Relaxed surfaces of SbISr8Al12O24 (P-43m)

Miller indices refer to the conventional cell with roughly a = 9.4 Å. A slab's termination, or an adsorbate's site, needn't be the most stable one. Unless it was free, the lattice is the bulk crystal's, which may come from another functional.

A (110) slab (24 Al, 2 I, 48 O, 2 Sb and 16 Sr atoms), relaxed in r2SCAN with the first 35 atoms held:
92
Lattice="9.4383 0 0 0 13.3478 0 0 0 27.0801" pbc="T T F"
Sr 6.972 0 10.886
Al 2.358 3.337 11.037
Al 7.08 3.337 11.037
Al 2.358 10.011 11.037
Al 7.08 10.011 11.037
Sr 6.972 6.674 11.188
Sr 1.999 0 11.547
O 6.218 2.143 11.963
O 1.499 4.534 11.96
O 1.499 8.814 11.96
O 6.218 11.205 11.963
O 3.22 2.411 12.231
O 7.94 4.26 12.234
O 7.94 9.088 12.234
O 3.22 10.937 12.231
O 4.525 0 12.254
O 9.249 6.674 12.254
Al 4.719 1.668 12.706
Al 0 5.005 12.705
Al 0 8.343 12.705
Al 4.719 11.68 12.706
Sb 0 0 14.374
O 4.913 2.12 14.374
Sr 7.44 2.827 14.374
Sr 2.466 3.488 14.374
O 0.189 4.554 14.374
I 4.719 6.674 14.374
O 0.189 8.794 14.374
Sr 2.466 9.86 14.374
Sr 7.44 10.521 14.374
O 4.913 11.228 14.374
Al 4.719 1.668 16.042
Al 0 5.005 16.043
Al 0 8.343 16.043
Al 4.719 11.68 16.042
O 0.204 2.492 7.713
O 4.918 4.078 7.704
O 4.918 9.27 7.704
O 0.204 10.856 7.713
Sr 2.632 2.984 7.849
Sr 7.384 3.678 7.817
Sr 7.384 9.67 7.817
Sr 2.632 10.364 7.849
Sb 9.168 6.674 8.264
I 4.37 0 8.427
Al 0.025 1.715 9.249
Al 4.757 4.933 9.197
Al 4.757 8.415 9.197
Al 0.025 11.633 9.249
O 4.577 6.674 9.485
O 9.272 0 9.628
O 7.935 2.35 9.895
O 3.231 4.32 9.892
O 3.231 9.028 9.892
O 7.935 10.998 9.895
O 6.224 4.553 10.131
O 6.224 8.795 10.131
O 1.501 2.109 10.159
O 1.501 11.238 10.159
Sr 2.216 6.674 10.556
O 4.59 0 16.495
O 7.889 4.325 16.481
O 9.313 6.674 16.513
O 7.889 9.022 16.481
O 3.239 2.4 16.583
O 3.239 10.947 16.583
O 6.208 2.18 16.796
O 6.208 11.168 16.796
O 1.438 4.454 16.85
O 1.438 8.894 16.85
Sr 6.754 6.674 17.018
Sr 2.152 0 17.079
Sr 7.071 0 17.534
Al 7.03 3.428 17.725
Al 7.03 9.92 17.725
Al 2.407 3.348 17.811
Al 2.407 10 17.811
O 4.411 6.674 17.921
Sr 1.992 6.674 17.982
O 6.146 4.659 18.547
O 6.146 8.689 18.547
O 1.556 2.043 18.628
O 1.556 11.305 18.628
O 7.989 2.458 18.803
O 7.989 10.889 18.803
O 3.187 4.415 18.931
O 3.187 8.933 18.931
Al 9.424 1.668 19.043
Al 4.646 5.31 19.046
Al 4.646 8.038 19.046
Al 9.424 11.68 19.043
O 9.143 0 19.194

A (221) slab (48 Al, 4 I, 96 O, 4 Sb and 32 Sr atoms), relaxed in r2SCAN with the first 60 atoms held:
184
Lattice="13.3478 0 0 6.6739 20.0217 0 0 0 28.0203" pbc="T T F"
O 6.674 16.912 11.995
Sr 6.674 14.41 12.242
O 4.263 10.424 12.259
O 9.085 10.424 12.259
Al 10.011 14.461 12.42
Al 16.685 14.461 12.42
Sr 3.847 4.789 12.54
Sr 9.501 4.789 12.54
Sr 13.348 14.31 12.526
O 6.674 11.647 12.716
O 8.814 18.405 12.836
O 17.882 18.405 12.836
O 4.531 13.34 13.006
O 8.817 13.34 13.006
O 4.263 0.097 13.154
O 9.085 0.097 13.154
Al 5.006 1.669 13.205
Al 8.342 1.669 13.205
Sb 6.674 6.674 13.206
Al 5.006 11.679 13.207
Al 8.342 11.679 13.207
O 11.228 6.852 13.269
O 15.468 6.852 13.269
Sr 13.348 18.739 13.391
O 6.674 1.335 13.567
O 10.934 14.873 13.835
O 15.762 14.873 13.835
Sr 3.186 8.999 14.028
Sr 10.161 8.999 14.028
Al 10.011 18.908 13.992
Al 16.685 18.908 13.992
O 13.348 16.101 14.29
O 4.531 2.834 14.406
O 8.817 2.834 14.406
Sr 6.674 18.399 14.353
O 11.208 17.79 14.576
O 15.488 17.79 14.576
O 2.414 4.547 14.724
O 10.934 4.547 14.724
Al 11.679 6.117 14.78
Al 15.017 6.117 14.78
I 13.348 11.123 14.779
O 4.554 11.306 14.844
O 8.793 11.306 14.844
Al 11.679 16.129 14.778
Al 15.017 16.129 14.778
O 13.348 5.789 15.142
Sr 13.348 3.287 15.388
O 9.085 19.323 15.405
O 17.611 19.323 15.405
Al 3.337 3.338 15.566
Al 10.011 3.338 15.566
Sr 6.674 3.186 15.672
Sr 9.501 13.688 15.686
Sr 17.195 13.688 15.686
O 13.348 0.524 15.862
O 11.208 7.282 15.982
O 15.488 7.282 15.982
O 2.143 2.217 16.152
O 11.205 2.217 16.152
O 6.639 18.464 7.945
O 1.685 5.03 8.245
Sr 9.424 11.896 8.226
O 9.32 6.605 8.434
O 4.296 6.595 8.527
Sr 6.205 0.361 8.602
O 10.855 13.608 8.621
O 15.407 13.791 8.553
Al 10.599 2.232 8.712
O 10.981 3.904 8.678
O 11.496 0.824 8.918
O 8.958 1.765 8.936
O 6.732 7.837 8.903
Al 5.016 8.039 8.928
Al 8.439 7.925 8.977
Al 7.922 18.541 9.036
Al 3.067 5.425 9.129
I 6.574 12.861 9.203
Al 19.063 19.387 9.186
O 4.153 1.088 9.339
Al 9.982 5.248 9.331
Sr 16.156 15.689 9.4
Sr 6.333 5.292 9.464
O 8.921 9.452 9.564
Sr 10.769 15.867 9.612
O 6.451 2.635 9.677
O 4.234 4.189 9.653
Sr 13.337 4.965 9.665
O 4.553 9.397 9.774
Al 15.033 12.851 9.911
O 9.027 17.646 9.946
Al 4.708 2.574 10.043
O 8.562 4.471 10.011
Al 11.652 12.88 9.996
Al 8.122 2.779 10.105
O 15.582 11.198 10.148
O 10.885 11.28 10.055
O 18.056 18.239 10.088
O 7.263 19.736 10.082
Sb 13.593 17.713 10.222
O 13.309 12.532 10.338
O 10.925 5.892 10.659
O 2.529 5.972 10.733
Sr 13.44 10.087 10.772
Al 16.651 10.053 10.829
Sr 16.325 19.84 10.811
Al 10.031 9.997 10.853
O 13.359 7.153 11.128
Sr 2.683 0.489 11.201
Sr 6.599 9.646 11.318
O 15.488 13.91 11.291
O 11.242 14.012 11.275
O 11.203 8.85 11.401
O 15.505 8.88 11.475
O 8.744 2.307 11.637
Al 11.69 7.169 11.61
Al 15.041 7.194 11.616
O 9.091 15.662 11.61
O 17.603 15.72 11.557
Al 8.37 17.228 11.621
Al 18.36 17.311 11.577
O 4.397 2.446 11.755
I 13.446 2.646 12.059
Al 1.665 0.531 16.38
Al 11.656 0.565 16.371
O 9.216 9.111 16.356
Al 5.006 10.592 16.39
Al 8.319 10.6 16.393
O 11.24 15.741 16.364
O 15.499 15.733 16.386
O 4.121 9.082 16.451
O 6.661 10.126 16.605
Sb 6.943 15.699 16.632
Sr 6.666 7.513 16.666
O 4.34 3.724 16.923
O 9.012 3.835 16.872
Sr 10.398 17.941 17.119
Al 3.271 7.771 17.207
Al 10 7.778 17.178
I 13.202 19.907 17.188
Sr 13.248 7.149 17.402
O 4.586 11.883 17.491
Sr 16.266 17.936 17.493
O 6.638 5.039 17.575
O 8.745 6.678 17.567
O 8.677 11.872 17.561
O 11.057 13.354 17.691
O 15.627 13.395 17.77
O 4.369 6.604 17.862
Al 11.638 15.02 17.881
Al 14.998 15.059 17.92
O 8.798 19.905 18.021
O 11.226 0.301 18.064
Al 4.97 4.923 18.056
Al 8.365 5.01 18.064
Sr 13.367 12.39 18.094
O 13.305 14.75 18.178
O 11.053 8.345 18.475
O 15.565 8.226 18.616
Sr 6.59 12.955 18.588
Sr 2.967 2.554 18.673
Al 16.808 12.481 18.731
Al 9.83 12.584 18.688
Sr 10.595 3.022 18.777
O 10.602 16.013 18.836
Sb 13.656 4.373 18.921
O 13.267 9.933 18.979
Al 8.91 15.646 18.969
O 15.695 16.122 19.038
Al 14.967 9.748 19.063
Al 11.536 9.823 19.078
Al 7.975 18.874 19.158
O 15.74 11.196 19.326
Al 18.525 19.365 19.326
O 10.802 11.298 19.433
O 8.82 13.905 19.4
O 8.384 17.266 19.439
O 4.246 4.374 19.538
O 9 4.393 19.508
O 17.637 17.995 19.594
O 4.501 13.435 19.729
Sr 2.822 6.056 19.993
O 6.716 19.65 19.961
Sr 17.519 15.76 20.251

A (211) slab (36 Al, 3 I, 72 O, 3 Sb and 24 Sr atoms), relaxed in r2SCAN with the first 50 atoms held:
138
Lattice="13.3478 0 0 0 16.3477 0 0 0 26.9614" pbc="T T F"
O 2.414 0.882 11.555
O 10.934 0.882 11.555
O 2.411 9.058 11.553
O 10.937 9.058 11.553
Sr 3.488 6.873 12.175
Sr 9.86 6.873 12.175
Sr 3.847 15.194 12.382
Sr 9.501 15.194 12.382
O 0 1.622 12.636
O 0 9.793 12.632
O 4.534 4.343 12.779
O 8.814 4.343 12.779
O 4.531 12.52 12.777
O 8.817 12.52 12.777
Al 1.669 1.363 13.051
Al 11.679 1.363 13.051
Al 1.668 9.536 13.052
Al 11.68 9.536 13.052
Sr 0 4.295 13.425
O 2.14 2.836 13.844
O 11.208 2.836 13.844
O 2.143 11.008 13.846
O 11.205 11.008 13.846
Sr 0 12.322 13.841
Sb 6.674 0 14.014
Sr 6.674 3.462 14.014
Al 3.337 4.086 14.014
Al 10.011 4.086 14.014
O 2.411 5.559 14.028
O 10.937 5.559 14.028
I 6.674 8.174 14.014
Sr 6.674 12.076 14.014
Al 3.337 12.261 14.015
Al 10.011 12.261 14.015
O 2.414 13.735 14.026
O 10.934 13.735 14.026
O 2.12 0.109 14.169
O 11.228 0.109 14.169
O 2.12 8.286 14.173
O 11.228 8.286 14.173
Al 1.668 6.812 14.977
Al 11.68 6.812 14.977
Al 1.669 14.985 14.978
Al 11.679 14.985 14.978
O 0 6.331 15.08
O 0 14.507 15.084
O 4.263 3.609 15.406
O 9.085 3.609 15.406
O 4.26 11.781 15.408
O 9.088 11.781 15.408
O 3.93 14.134 7.772
O 9.394 5.922 7.865
Sr 10.717 4.254 8.65
O 6.753 7.218 8.749
Sr 2.816 12.414 8.715
O 11.246 1.811 8.935
Sr 2.525 4.091 8.89
Sr 10.857 12.246 8.942
O 6.568 15.162 8.889
O 1.979 1.888 8.976
Al 8.478 6.725 9.028
O 2.068 10.029 8.992
Al 4.8 14.867 9.027
O 11.46 10.115 9.052
Al 5.307 6.846 9.484
Al 8.09 15.007 9.513
O 4.402 0.067 9.818
O 8.956 8.304 9.75
Sr 6.81 9.617 9.858
O 8.836 0.096 10
O 4.504 8.242 10.02
Al 3.204 1.318 10.061
Al 10.058 1.436 10.117
Sr 13.275 1.384 10.097
Sr 0.109 9.025 10.077
Al 10.173 9.507 10.06
Al 3.284 9.578 10.118
Sr 6.522 1.32 10.228
O 4.254 2.755 10.215
O 9.028 2.857 10.211
O 4.602 5.458 10.163
O 4.402 10.941 10.185
O 9.132 10.973 10.173
O 8.908 13.656 10.173
Sb 0.089 5.561 10.392
O 4.514 13.755 10.411
I 13.325 13.791 10.439
O 8.466 5.719 10.501
Al 4.991 4.011 11.136
Al 8.28 4.121 11.135
Al 8.39 12.221 11.117
Al 5.023 12.27 11.124
O 6.718 11.815 11.221
O 6.638 3.532 11.328
Sr 2.962 1.401 16.074
Sr 10.578 1.673 16.074
Sr 10.474 9.694 16.09
Sr 2.63 9.919 16.146
O 6.622 12.451 16.52
O 6.733 4.317 16.563
O 11.097 7.186 16.564
O 2.24 15.283 16.576
O 2.138 7.135 16.679
O 11.225 15.25 16.672
Al 5.028 4.078 16.899
Al 8.439 4.061 16.95
Al 8.317 12.254 16.911
Al 4.923 12.212 16.952
I 0.114 2.792 17.119
Sr 6.406 14.983 17.117
Sr 6.92 6.757 17.31
Sb 13.201 10.905 17.255
O 4.633 5.684 17.493
O 8.672 13.859 17.506
O 4.481 13.734 17.612
Al 9.86 15.02 17.621
O 8.914 5.561 17.655
Al 3.458 6.857 17.672
O 8.905 8.211 17.801
O 8.881 2.684 17.917
O 4.507 10.808 17.902
Sr 0.299 14.126 17.867
O 4.288 0.034 17.979
O 4.64 2.839 18.048
Al 10.097 6.831 17.977
Al 3.224 14.905 18.012
Sr 13.036 7.559 18.058
O 8.655 11.025 18.077
O 9.463 0.044 18.517
Al 5.173 1.339 18.544
Al 8.133 9.516 18.525
Al 8.347 1.294 18.651
O 3.88 8.156 18.662
Al 4.962 9.447 18.731
O 6.747 0.893 19.005
O 6.576 9.016 19.021
O 11.213 6.961 19.236
O 2.055 14.583 19.179

A (311) slab (48 Al, 4 I, 96 O, 4 Sb and 32 Sr atoms), relaxed in r2SCAN with the first 71 atoms held:
184
Lattice="13.3478 0 0 6.6739 22.1349 0 0 0 26.7869" pbc="T T F"
O 2.143 0.471 11.339
O 11.205 0.471 11.339
Sr 2.827 3.172 11.416
Sr 10.521 3.172 11.416
O 10.937 15.533 11.359
O 15.759 15.533 11.359
I 6.674 18.11 11.801
O 11.228 18.193 11.976
O 15.467 18.193 11.976
O 6.674 5.861 12.149
O 11.205 20.93 12.129
O 15.491 20.93 12.129
Sr 6.674 0.091 12.352
O 4.263 13.373 12.377
O 9.085 13.373 12.377
Al 3.337 0 12.514
Al 10.011 0 12.514
Al 5.005 5.534 12.512
Al 8.343 5.534 12.512
O 13.348 16.111 12.53
Al 11.68 16.602 12.512
Al 15.016 16.602 12.512
Sr 6.674 21.953 12.48
Sr 10.161 11.113 12.609
Sr 16.534 11.113 12.609
O 4.26 1.45 12.781
O 9.088 1.45 12.781
O 11.208 8.517 12.763
O 15.488 8.517 12.763
Sb 13.348 4.025 13.224
O 4.554 4.105 13.395
O 8.794 4.105 13.395
Sr 6.674 8.357 13.392
O 4.534 6.847 13.55
O 8.814 6.847 13.55
O 6.674 13.908 13.568
Sr 13.348 7.434 13.827
O 9.088 21.419 13.802
O 17.608 21.419 13.802
Al 5.005 2.515 13.936
Al 8.343 2.515 13.936
Al 3.337 8.049 13.934
Al 10.011 8.049 13.934
Al 5.006 13.582 13.936
Al 8.342 13.582 13.936
O 6.674 2.026 13.957
O 4.263 9.496 14.205
O 9.085 9.496 14.205
O 11.205 16.569 14.185
O 15.491 16.569 14.185
Sr 10.521 19.27 14.262
Sr 16.175 19.27 14.262
I 13.348 12.074 14.647
O 4.554 12.156 14.822
O 8.793 12.156 14.822
O 4.531 14.893 14.975
O 8.817 14.893 14.975
O 6.674 21.959 14.995
O 2.411 7.336 15.223
O 10.937 7.336 15.223
Sr 6.674 16.189 15.198
Sr 13.348 15.916 15.326
O 6.674 10.074 15.375
Al 5.006 10.565 15.358
Al 8.342 10.565 15.358
Al 10.011 16.099 15.359
Al 16.685 16.099 15.359
Al 8.343 21.632 15.358
Al 18.352 21.632 15.358
Sr 3.488 5.076 15.455
Sr 9.86 5.076 15.455
O 4.843 15.261 7.355
O 13.382 3.743 7.698
O 16.122 11.294 8.21
Al 5.444 14.018 8.282
Al 1.553 3.514 8.417
Al 11.867 3.523 8.42
O 6.941 13.181 8.397
O 8.721 18.542 8.447
O 18.028 18.641 8.457
Al 9.822 19.848 8.456
Sr 6.738 19.901 8.496
O 8.76 6.87 8.616
O 10.048 11.833 8.611
Sr 13.276 20.574 8.565
O 8.98 21.325 8.59
O 17.679 21.429 8.596
O 4.632 6.954 8.676
Sr 9.485 9.149 8.785
Sr 3.93 9.395 8.798
Al 16.993 19.914 8.78
Sr 17.143 16.52 8.944
O 11.156 4.907 9.05
Al 8.537 12.681 8.953
O 2.05 2.079 9.122
O 11.345 2.113 9.144
O 2.245 4.91 9.052
I 6.728 1.58 9.294
O 13.261 11.939 9.336
O 11.209 19.561 9.424
O 15.432 19.634 9.373
Al 15.022 11.572 9.482
Al 1.703 0.441 9.64
Al 9.953 6.115 9.607
Al 3.415 6.178 9.614
Sr 6.679 6.293 9.608
Al 11.557 11.664 9.639
Al 11.688 0.485 9.657
Sr 13.378 6.183 9.818
O 8.954 14.208 9.82
O 6.685 22.116 9.752
O 4.674 14.292 9.868
O 2.246 7.441 9.974
O 11.076 7.423 9.96
Sr 9.324 16.898 9.982
O 11.203 10.114 10.413
O 15.418 10.189 10.584
Sb 7.044 10.309 10.568
O 15.497 12.87 10.665
O 13.34 19.993 10.865
O 4.161 5.342 10.977
O 9.188 5.322 10.974
O 11.313 12.802 10.98
Al 11.681 8.585 11.099
Al 14.992 8.607 11.11
Al 10.093 14.018 11.144
Sr 13.437 13.993 11.081
Al 16.706 14.06 11.061
Al 11.677 19.615 11.126
Al 15.001 19.598 11.127
O 13.335 8.121 11.217
Sr 6.613 13.465 11.208
O 17.792 17.508 15.419
O 8.927 17.495 15.467
O 4.458 2.604 15.588
O 8.879 2.59 15.594
Sb 13.249 20.27 15.692
O 11.256 0.928 16.235
Sr 13.357 2.148 16.166
O 2.142 0.87 16.31
O 13.355 7.513 16.336
O 8.818 20.195 16.269
O 17.84 20.212 16.282
Sr 6.678 1.463 16.691
O 15.584 15.769 16.672
Al 3.438 1.935 16.848
Al 9.905 1.869 16.834
I 6.691 6.412 16.775
Al 11.704 7.525 16.796
Al 15.013 7.6 16.791
O 11.001 15.824 16.783
Al 8.447 18.545 16.799
Al 18.163 18.525 16.805
O 4.509 10.203 17.016
O 8.83 10.243 17.019
O 6.661 18.265 17.01
Sr 9.537 13.449 17.103
O 2.462 3.389 17.28
O 10.83 3.326 17.356
Al 11.579 17.341 17.548
O 11.16 6.093 17.645
O 15.237 9.164 17.563
Al 10.397 10.317 17.622
Al 16.317 10.489 17.639
O 2.172 6.169 17.688
O 11.46 9.016 17.693
O 13.312 17.206 17.662
O 16.545 18.283 17.722
O 8.829 0.914 17.79
O 10.138 18.346 17.783
Sr 15.876 20.708 17.788
Sr 10.674 20.923 17.761
O 4.522 1.059 17.868
Sr 13.358 10.868 17.854
O 11.118 11.809 17.89
Al 1.574 4.634 17.989
Al 11.741 4.568 18.016
Sr 6.647 9.897 17.96
Al 15.234 16.949 18.015
O 15.512 11.864 18.18
Sb 6.52 13.252 18.296
O 13.343 4.177 18.412
Sr 16.514 14.157 18.45
O 15.518 15.977 19.371

A (110) slab (48 Al, 4 I, 96 O, 4 Sb and 32 Sr atoms), relaxed in r2SCAN with the first 76 atoms held:
184
Lattice="9.4383 0 0 0 26.6956 0 0 0 28.7478" pbc="T T F"
O 6.218 2.143 11.963
O 1.499 4.534 11.96
O 1.499 8.814 11.96
O 6.218 11.205 11.963
O 6.218 15.491 11.963
O 1.499 17.882 11.96
O 1.499 22.162 11.96
O 6.218 24.553 11.963
O 3.22 2.411 12.231
O 7.94 4.26 12.234
O 7.94 9.088 12.234
O 3.22 10.937 12.231
O 3.22 15.759 12.231
O 7.94 17.608 12.234
O 7.94 22.436 12.234
O 3.22 24.285 12.231
O 4.525 0 12.254
O 9.249 6.674 12.254
O 4.525 13.348 12.254
O 9.249 20.022 12.254
Al 4.719 1.668 12.706
Al 0 5.005 12.705
Al 0 8.343 12.705
Al 4.719 11.68 12.706
Al 4.719 15.016 12.706
Al 0 18.352 12.705
Al 0 21.691 12.705
Al 4.719 25.028 12.706
Sb 0 0 14.374
O 4.913 2.12 14.374
Sr 7.44 2.827 14.374
Sr 2.466 3.488 14.374
O 0.189 4.554 14.374
I 4.719 6.674 14.374
O 0.189 8.794 14.374
Sr 2.466 9.86 14.374
Sr 7.44 10.521 14.374
O 4.913 11.228 14.374
Sb 0 13.348 14.374
O 4.913 15.467 14.374
Sr 7.44 16.175 14.374
Sr 2.466 16.835 14.374
O 0.189 17.902 14.374
I 4.719 20.022 14.374
O 0.189 22.142 14.374
Sr 2.466 23.208 14.374
Sr 7.44 23.869 14.374
O 4.913 24.576 14.374
Al 4.719 1.668 16.042
Al 0 5.005 16.043
Al 0 8.343 16.043
Al 4.719 11.68 16.042
Al 4.719 15.016 16.042
Al 0 18.352 16.043
Al 0 21.691 16.043
Al 4.719 25.028 16.042
O 4.525 0 16.493
O 3.22 2.411 16.517
O 7.94 4.26 16.514
O 9.249 6.674 16.494
O 7.94 9.088 16.514
O 3.22 10.937 16.517
O 4.525 13.348 16.493
O 3.22 15.759 16.517
O 7.94 17.608 16.514
O 9.249 20.022 16.494
O 7.94 22.436 16.514
O 3.22 24.285 16.517
O 6.218 2.143 16.785
O 1.499 4.534 16.788
O 1.499 8.814 16.788
O 6.218 11.205 16.785
O 6.218 15.491 16.785
O 1.499 17.882 16.788
O 1.499 22.162 16.788
O 6.218 24.553 16.785
Sr 2.165 17.305 7.629
O 4.824 17.573 7.626
O 0.154 15.942 7.692
O 4.907 22.504 7.658
O 0.178 24.131 7.67
Sr 7.343 17.216 7.794
Sr 7.421 22.836 7.81
Sr 2.585 23.531 7.785
Sb 9.341 19.911 8.186
I 4.288 26.548 8.505
O 4.538 6.654 8.999
Al 0.029 15.167 9.217
Al 4.722 18.292 9.191
Al 4.752 21.741 9.196
Al 0.003 24.878 9.207
O 9.262 13.394 9.526
O 4.602 20.013 9.543
O 9.212 26.631 9.514
Al 4.685 5.054 9.564
Al 4.693 8.237 9.584
Al 9.432 11.731 9.635
Al 9.375 1.594 9.665
O 7.941 2.449 9.824
O 3.179 4.428 9.933
O 3.205 8.929 9.918
O 7.984 10.923 9.88
O 7.915 15.652 9.914
O 3.186 17.696 9.861
O 3.237 22.367 9.884
O 7.9 24.326 9.863
O 1.511 11.223 10.13
O 6.206 17.842 10.061
O 6.229 22.15 10.091
O 1.471 24.54 10.131
O 1.436 2.147 10.157
O 6.172 8.697 10.237
O 1.453 15.447 10.212
O 6.157 4.652 10.264
Sr 2.043 6.637 10.73
Sr 2.199 20.06 10.657
Sr 6.819 26.563 10.693
Al 2.36 3.31 11.02
Al 7.063 3.325 11.02
Al 2.377 10.012 11.016
Al 7.065 10.001 11.02
Al 2.352 16.711 11.015
Al 7.077 16.705 11.029
Sr 7.057 20.031 10.997
Al 2.362 23.338 11.028
Al 7.069 23.342 11.037
Sr 7.158 13.472 11.06
Sr 2.138 26.571 11.421
Sr 6.887 6.635 11.609
Sr 2.063 13.493 11.562
Sr 6.887 6.635 17.139
Sr 2.063 13.493 17.186
Sr 2.138 26.571 17.326
Al 2.36 3.31 17.728
Al 7.063 3.325 17.728
Al 2.377 10.012 17.732
Al 7.065 10.001 17.728
Sr 7.158 13.472 17.688
Al 2.352 16.711 17.733
Al 7.077 16.705 17.719
Al 2.362 23.338 17.72
Al 7.069 23.342 17.711
Sr 7.057 20.031 17.75
Sr 2.043 6.637 18.018
Sr 2.199 20.06 18.091
Sr 6.819 26.563 18.055
O 6.157 4.652 18.484
O 6.172 8.697 18.511
O 1.453 15.447 18.536
O 1.436 2.147 18.59
O 1.511 11.223 18.618
O 1.471 24.54 18.617
O 6.206 17.842 18.687
O 6.229 22.15 18.657
O 3.179 4.428 18.814
O 3.205 8.929 18.83
O 7.915 15.652 18.834
O 7.941 2.449 18.924
O 7.984 10.923 18.868
O 3.186 17.696 18.886
O 3.237 22.367 18.864
O 7.9 24.326 18.885
Al 9.375 1.594 19.083
Al 9.432 11.731 19.113
Al 4.685 5.054 19.184
Al 4.693 8.237 19.164
O 9.262 13.394 19.222
O 4.602 20.013 19.205
O 9.212 26.631 19.234
Al 0.029 15.167 19.531
Al 0.003 24.878 19.541
Al 4.722 18.292 19.557
Al 4.752 21.741 19.552
O 4.538 6.654 19.749
I 4.288 26.548 20.243
Sb 9.341 19.911 20.562
Sr 7.421 22.836 20.937
Sr 7.343 17.216 20.954
Sr 2.585 23.531 20.963
O 0.154 15.942 21.055
Sr 2.165 17.305 21.119
O 4.824 17.573 21.122
O 4.907 22.504 21.09
O 0.178 24.131 21.077
